Relaxed structures from a DFT study of these cases:
- a full inhibitor layer of (dimethylamino)trimethylsilane (bound by SiMe3(NMe2) + H* → SiC3H9* + C2H7N) on hydroxylated monoclinic ZrO2(-111), with 4.5 bridging OH per nm²
- an inhibitor layer of (dimethylamino)trimethylsilane (bound by SiMe3(NMe2) + H* → SiC3H9* + C2H7N) on hydroxylated monoclinic ZrO2(-111), with 4.5 bridging OH per nm²

They can include metastable forms and reference structures, such as a clean host or a free molecule. Learned potentials proposed many of the starting structures, and made any amorphous part.

A slab (H12O78Zr36), relaxed in r2SCAN+rVV10 with the first 45 atoms held:
126
Lattice="11.9703 0 0 -4.9808 11.1149 0 0 0 27.5" pbc="T T F"
H 0.136 2.003 6.001
H 6.455 5.707 6.001
H 0.808 9.414 6
H 7.439 2.711 6.131
H 1.79 6.416 6.131
H -3.862 10.115 6.135
O -0.314 2.757 6.399
O 6.005 6.461 6.4
O 0.357 10.167 6.4
O 7.946 3.331 6.665
O 2.297 7.037 6.664
O -3.355 10.739 6.665
O 10.665 0.424 7.316
O 5.014 4.129 7.315
O -0.636 7.834 7.316
O 4.149 0.677 7.63
O 8.146 0.699 7.563
Zr 9.684 2.355 7.648
O -1.501 4.382 7.631
O 2.496 4.404 7.561
Zr 4.033 6.059 7.648
O -3.155 8.109 7.562
O 4.819 8.087 7.63
Zr -1.617 9.764 7.647
Zr 3.741 2.632 8.046
Zr -1.91 6.337 8.046
Zr 4.411 10.042 8.046
Zr 6.226 0.108 8.101
Zr 0.575 3.813 8.1
Zr 6.894 7.518 8.101
O 1.751 2.014 8.175
O 8.07 5.719 8.178
O 2.42 9.424 8.178
Zr 0.501 0.4 8.405
Zr 6.821 4.106 8.405
Zr 1.17 7.811 8.405
O 5.89 2.14 8.743
O 0.24 5.845 8.743
O 6.559 9.55 8.743
O -0.659 2.231 9.026
O 5.661 5.936 9.027
O 0.01 9.641 9.027
O 8.57 3.07 9.241
O 2.919 6.775 9.241
O -2.731 10.48 9.241
O 3.806 3.02 9.991
O -1.846 6.75 9.969
O 4.465 10.431 9.996
O 6.688 0.195 10.334
O 1.032 3.895 10.305
O 7.352 7.612 10.304
O 0.249 0.327 10.545
O 6.558 4.01 10.541
O 0.914 7.734 10.545
Zr -0.093 5.736 10.833
Zr 6.226 9.451 10.844
Zr 5.559 2.027 10.861
O 4.247 0.467 11.009
O -1.411 4.158 10.976
O 4.917 7.881 10.995
Zr 6.041 6.037 11.123
Zr -0.288 2.344 11.165
Zr 0.403 9.745 11.214
Zr 8.623 3.545 11.254
Zr 2.963 7.294 11.272
Zr -2.675 10.979 11.26
O 9.742 1.721 11.438
O 4.109 5.445 11.446
O -1.547 9.14 11.462
Zr 8.412 0.138 11.622
Zr 2.782 3.876 11.57
Zr -2.883 7.576 11.56
O 1.779 1.9 11.893
O 8.093 5.576 11.854
O 2.462 9.295 11.919
O 7.299 1.987 12.135
O 1.66 5.69 12.061
O -3.992 9.425 12.103
O -1.208 6.499 12.394
O 4.542 2.909 12.469
O 5.222 10.295 12.459
O 6.15 6.591 13.14
O -0.214 2.882 13.192
O 0.484 10.349 13.211
O 2.692 0.002 13.395
O 8.981 3.664 13.389
O 3.387 7.37 13.397
O 8.102 0.032 13.746
O 2.486 3.839 13.693
O -3.189 7.481 13.674
O 0.843 7.627 13.764
Zr 1.527 1.825 14.025
Zr 7.897 5.485 13.996
Zr 2.186 9.14 14.146
O 6.557 3.95 14.25
O 0.288 0.221 14.27
Zr 7.741 2.091 14.335
Zr 2.049 5.868 14.256
Zr -1.055 7.008 14.304
Zr -3.485 9.534 14.313
Zr 4.571 3.367 14.405
Zr 5.284 10.696 14.392
Zr 5.104 7.294 14.662
O 9.841 1.546 14.794
O 5.803 1.576 14.845
Zr -1.36 3.564 14.777
O 0.175 5.271 14.827
O 6.582 8.929 14.848
O -1.444 8.951 14.792
Zr -0.652 11.032 14.769
O 4.076 5.409 15.036
O 3.315 1.852 15.118
O -2.318 5.48 15.095
O 4.091 9.13 15.116
O 6.767 6.3 15.727
O 0.392 2.632 15.76
O 2.118 7.374 15.828
O 1.013 10.012 15.769
O 8.621 3.17 16.014
O -2.605 10.599 16.023
H 7.29 6.943 16.217
H 0.904 3.261 16.279
H 1.919 0.232 16.425
H 8.163 3.917 16.415
H 0.864 9.302 16.403
H 2.746 7.354 16.557
